Relaxed structures from a DFT study of a free-standing (011) film of 8 cation layers cut from polar orthorhombic (Pca21) Hf0.5Zr0.5O2; polar axis c, Hf and Zr in alternate planes, with 3 × (O replaced by 2 F) on each face per 37 Å² cell

They can include metastable forms, forms that only their symmetry keeps from distorting, and reference structures, such as a clean host or a free molecule. Many lattices were held, and may come from another functional. Learned potentials proposed many of the starting structures, and made any amorphous part.

A film (12 F, 8 Hf, 26 O and 8 Zr atoms), relaxed in r2SCAN+rVV10:
54
Lattice="5.2481 0 0 0.0182 7.1418 0 0 0 30.6" pbc="T T F"
F 5.162 3.576 6.986
F 5.048 6.455 7.277
F 4.028 1.559 8.566
F 2.365 6.549 8.689
O 1.341 1.804 8.882
Zr 0.07 3.385 8.855
F 3.289 4.159 9.037
Hf 0.349 7.118 8.955
O 0.614 5.127 9.637
Hf 2.801 1.655 10.349
O 4.154 7.028 10.492
Zr 2.51 5.377 10.61
O 4.535 2.717 10.764
O 1.498 0.13 10.882
O 1.899 3.291 11.135
O 3.866 5.134 12.2
Hf 0.161 3.529 12.422
O 1.27 5.343 12.416
Zr 5.223 6.96 12.414
F 3.284 1.097 12.51
O 0.651 1.606 12.999
O 3.974 3.304 13.989
Hf 2.78 5.221 14.086
O 1.359 3.65 14.252
O 4.476 6.465 14.288
Zr 2.353 1.786 14.35
O 1.782 6.92 14.557
O 3.751 1.481 15.879
Zr 5.023 3.439 15.906
O 1.112 1.82 16.02
O 3.285 4.721 16.014
Hf 0.127 7.066 16.132
O 0.678 5.112 16.457
O 1.674 7.108 17.501
Hf 2.782 1.623 17.76
O 4.423 2.981 17.847
Zr 2.448 5.264 17.832
O 4.175 6.87 17.844
O 1.751 3.316 18.213
O 0.93 5.481 19.375
F 0.647 1.383 19.573
Hf 0.173 3.614 19.56
O 3.663 4.887 19.571
O 3.252 1.228 19.699
Zr 4.598 6.737 19.968
O 1.627 3.31 21.056
F 4.222 2.941 21.259
Zr 2.107 1.317 21.417
O 2.929 6.57 21.392
F 5.025 5.188 21.644
F 0.272 0.478 21.74
Hf 3.018 4.607 21.755
F 2.743 1.801 23.139
F 2.726 4.651 23.614

A film (12 F, 8 Hf, 26 O and 8 Zr atoms), relaxed in r2SCAN+rVV10:
54
Lattice="5.2481 0 0 0.0182 7.1418 0 0 0 30.5" pbc="T T F"
F 5.158 3.598 6.999
F 5.046 6.473 7.238
F 4.028 1.565 8.553
F 2.354 6.537 8.662
O 1.342 1.802 8.86
Zr 0.071 3.383 8.866
Hf 0.348 7.117 8.922
F 3.283 4.149 9.042
O 0.602 5.136 9.63
Hf 2.796 1.664 10.33
O 4.139 7.026 10.459
Zr 2.502 5.377 10.606
O 4.535 2.705 10.769
O 1.489 0.136 10.857
O 1.887 3.294 11.12
O 3.861 5.128 12.183
Hf 0.159 3.529 12.438
O 1.269 5.358 12.422
Zr 5.207 6.959 12.353
F 3.276 1.092 12.488
O 0.654 1.582 13.001
O 3.997 3.317 13.987
Hf 2.791 5.2 14.109
O 1.373 3.641 14.235
Zr 2.384 1.811 14.322
O 4.488 6.46 14.251
O 1.841 6.923 14.62
O 3.774 1.532 15.847
O 1.147 1.814 16.008
Zr 5.03 3.46 16.01
O 3.268 4.642 16.032
Hf 0.14 7.101 16.025
O 0.704 5.164 16.429
O 4.03 6.818 17.582
Hf 2.719 1.65 17.695
O 1.367 0.046 17.773
O 4.417 2.967 17.923
Zr 2.414 5.275 17.887
O 1.728 3.301 18.226
O 0.975 5.343 19.389
O 3.244 1.048 19.514
Zr 4.988 6.948 19.467
O 3.668 5.08 19.58
Hf 0.146 3.535 19.778
O 0.662 1.48 20.069
O 1.757 3.489 21.126
Zr 2.348 1.523 21.334
F 4.076 2.75 21.287
F 1.621 6.616 21.531
F 4.016 7.029 21.497
F 4.965 4.827 21.646
Hf 2.95 5.041 21.64
F 2.366 1.45 23.231
F 2.915 4.797 23.501

A film (12 F, 8 Hf, 26 O and 8 Zr atoms), relaxed in r2SCAN+rVV10:
54
Lattice="5.2481 0 0 0.0182 7.1418 0 0 0 30.9" pbc="T T F"
F 0.057 3.295 6.976
F 4.836 5.824 8.082
Zr 5.064 3.294 8.844
O 3.96 1.62 9.047
F 2.027 6.379 9.009
Hf 0.133 0.086 9.347
O 1.223 1.918 9.283
F 3.241 4.148 9.536
F 0.484 4.833 10.191
Hf 2.694 1.632 10.806
O 3.992 6.889 10.795
O 1.272 0.108 11.136
Zr 2.439 5.352 11.122
F 4.571 2.714 11.233
O 1.938 3.302 11.632
O 3.847 5.076 12.604
O 3.253 1.07 12.81
Zr 5.037 7.045 12.774
O 1.242 5.422 12.862
Hf 0.224 3.571 12.982
O 0.658 1.578 13.391
O 4.111 3.356 14.493
Zr 2.486 1.725 14.631
O 1.491 3.597 14.608
Hf 2.81 5.194 14.598
O 4.495 6.467 14.672
O 1.876 6.909 15.106
O 3.784 1.532 16.27
O 1.155 1.802 16.39
Hf 0.141 7.121 16.441
Zr 5.071 3.427 16.536
O 3.281 4.637 16.497
O 0.714 5.175 16.806
O 3.997 6.817 17.996
Hf 2.673 1.645 18.079
O 1.32 0.052 18.208
Zr 2.373 5.283 18.303
O 4.342 2.957 18.388
O 1.633 3.297 18.572
O 0.907 5.332 19.787
O 3.183 1.045 19.923
Zr 4.932 6.951 19.882
O 3.606 5.08 20.007
Hf 0.086 3.535 20.217
O 0.603 1.485 20.494
O 1.713 3.493 21.53
Zr 2.292 1.518 21.743
F 4.021 2.747 21.727
F 1.564 6.606 21.929
F 3.957 7.029 21.921
F 4.917 4.827 22.068
Hf 2.9 5.043 22.065
F 2.259 1.435 23.641
F 2.864 4.786 23.924

A film (12 F, 8 Hf, 26 O and 8 Zr atoms), relaxed in r2SCAN+rVV10:
54
Lattice="5.2481 0 0 0.0182 7.1418 0 0 0 30.8" pbc="T T F"
F 0.113 3.589 7.011
F 4.871 6.434 7.5
F 3.886 1.64 8.895
Zr 5.217 3.396 8.873
F 2.239 6.542 8.857
O 1.169 1.818 9.194
Hf 0.265 7.073 9.169
F 3.285 4.155 9.298
O 0.57 5.029 9.798
O 4.052 6.964 10.644
Hf 2.669 1.583 10.74
Zr 2.431 5.347 10.901
F 4.542 2.737 11.02
O 1.354 0.067 11.065
O 1.893 3.307 11.414
O 3.847 5.075 12.422
Zr 5.06 7.021 12.622
O 3.277 1.106 12.683
O 1.245 5.388 12.706
Hf 0.207 3.581 12.805
O 0.661 1.594 13.193
O 4.07 3.355 14.303
Hf 2.794 5.203 14.425
Zr 2.455 1.725 14.493
O 1.439 3.598 14.473
O 4.495 6.448 14.518
O 1.854 6.913 14.915
O 3.784 1.517 16.09
O 1.141 1.78 16.258
Zr 5.065 3.446 16.264
O 3.288 4.665 16.317
Hf 0.139 7.086 16.315
O 0.738 5.152 16.653
Hf 2.705 1.6 17.912
O 4.041 6.811 17.86
O 1.362 0.017 18.104
O 4.35 3.019 18.143
Zr 2.398 5.217 18.207
O 1.724 3.254 18.453
O 0.818 5.218 19.593
O 3.338 1.126 19.745
Zr 5.023 6.946 19.776
O 3.591 5.211 19.928
Hf 5.174 3.446 19.965
O 0.692 1.551 20.363
O 3.812 3.122 21.465
F 1.459 3.605 21.519
F 1.71 6.617 21.539
Zr 2.425 1.593 21.562
F 4.032 0.003 21.781
Hf 3.103 5.051 22.067
F 4.951 5.088 22.559
F 2.24 1.397 23.436
F 2.389 4.822 23.789

A film (12 F, 8 Hf, 26 O and 8 Zr atoms), relaxed in r2SCAN+rVV10:
54
Lattice="5.2481 0 0 0.0182 7.1418 0 0 0 30.7" pbc="T T F"
F 0.428 3.25 6.988
F 4.671 5.638 7.754
F 1.968 7.04 8.183
O 4.273 1.54 8.816
Zr 5.09 3.515 8.773
Hf 0.2 6.988 8.985
F 1.557 2.301 9.212
F 3.216 4.306 9.292
O 0.749 5.025 9.769
Hf 3.024 1.588 10.531
O 4.008 6.836 10.551
O 1.367 0.165 10.767
O 4.589 2.86 10.923
Zr 2.419 5.446 10.906
F 2.001 3.258 11.488
O 3.757 5.107 12.459
O 3.306 1.088 12.559
O 1.157 5.366 12.566
Zr 5.078 7.025 12.565
Hf 0.075 3.542 12.683
O 0.67 1.584 13.122
O 4.061 3.331 14.24
Zr 2.459 1.73 14.38
O 1.443 3.589 14.368
Hf 2.767 5.193 14.403
O 4.49 6.476 14.454
O 1.839 6.923 14.786
O 3.798 1.516 16.005
O 1.169 1.775 16.173
Zr 5.107 3.441 16.176
Hf 0.153 7.095 16.228
O 3.342 4.668 16.26
O 0.793 5.158 16.532
Hf 2.736 1.604 17.824
O 4.071 6.81 17.781
O 1.389 0.02 18.023
O 4.398 3.004 18.059
Zr 2.427 5.229 18.134
O 1.762 3.262 18.362
O 0.841 5.218 19.505
O 3.369 1.128 19.663
Zr 5.055 6.952 19.695
O 3.619 5.211 19.848
Hf 5.202 3.445 19.882
O 0.724 1.556 20.282
O 3.843 3.124 21.385
F 1.492 3.61 21.435
F 1.738 6.618 21.449
Zr 2.455 1.595 21.479
F 4.06 0.006 21.702
Hf 3.134 5.053 21.985
F 4.985 5.091 22.467
F 2.258 1.399 23.352
F 2.424 4.843 23.712

A film (12 F, 8 Hf, 26 O and 8 Zr atoms), relaxed in r2SCAN+rVV10:
54
Lattice="5.2481 0 0 0.0182 7.1418 0 0 0 30.9" pbc="T T F"
F 0.282 3.327 6.979
F 4.512 5.633 7.921
F 1.739 7.083 8.207
Zr 5.064 3.527 8.794
O 4.178 1.616 9.102
Hf 0.059 6.984 9.167
F 1.446 2.297 9.255
F 3.227 4.178 9.491
O 0.692 5.008 9.875
O 3.886 6.79 10.718
Hf 2.788 1.618 10.767
O 1.261 0.171 10.896
Zr 2.377 5.292 11.112
F 4.61 2.827 11.183
O 1.964 3.274 11.631
O 3.873 5.054 12.625
O 3.3 1.101 12.716
Zr 5.04 7.018 12.658
O 1.236 5.437 12.825
Hf 0.249 3.538 12.965
O 0.697 1.531 13.305
O 4.176 3.317 14.501
Zr 2.511 1.669 14.587
O 1.559 3.56 14.568
Hf 2.856 5.181 14.56
O 4.494 6.563 14.599
O 1.899 6.887 15.047
O 3.772 1.536 16.284
O 1.124 1.724 16.317
O 3.371 4.732 16.442
Hf 0.128 7.064 16.398
Zr 5.12 3.42 16.52
O 0.787 5.164 16.716
Hf 2.649 1.583 18.023
O 4.046 6.807 17.999
O 1.378 7.129 18.239
O 4.138 3.177 18.32
Zr 2.399 5.175 18.295
O 1.509 3.231 18.35
O 0.782 5.173 19.69
O 3.349 1.199 19.859
Zr 5.008 6.927 19.882
Hf 5.085 3.445 20.11
O 3.536 5.248 20.073
O 0.676 1.578 20.435
O 3.755 3.15 21.625
F 1.632 6.641 21.608
Zr 2.381 1.604 21.671
F 1.404 3.615 21.652
F 3.963 0.029 21.9
Hf 3.04 5.085 22.193
F 4.893 5.123 22.678
F 2.156 1.399 23.54
F 2.316 4.947 23.921
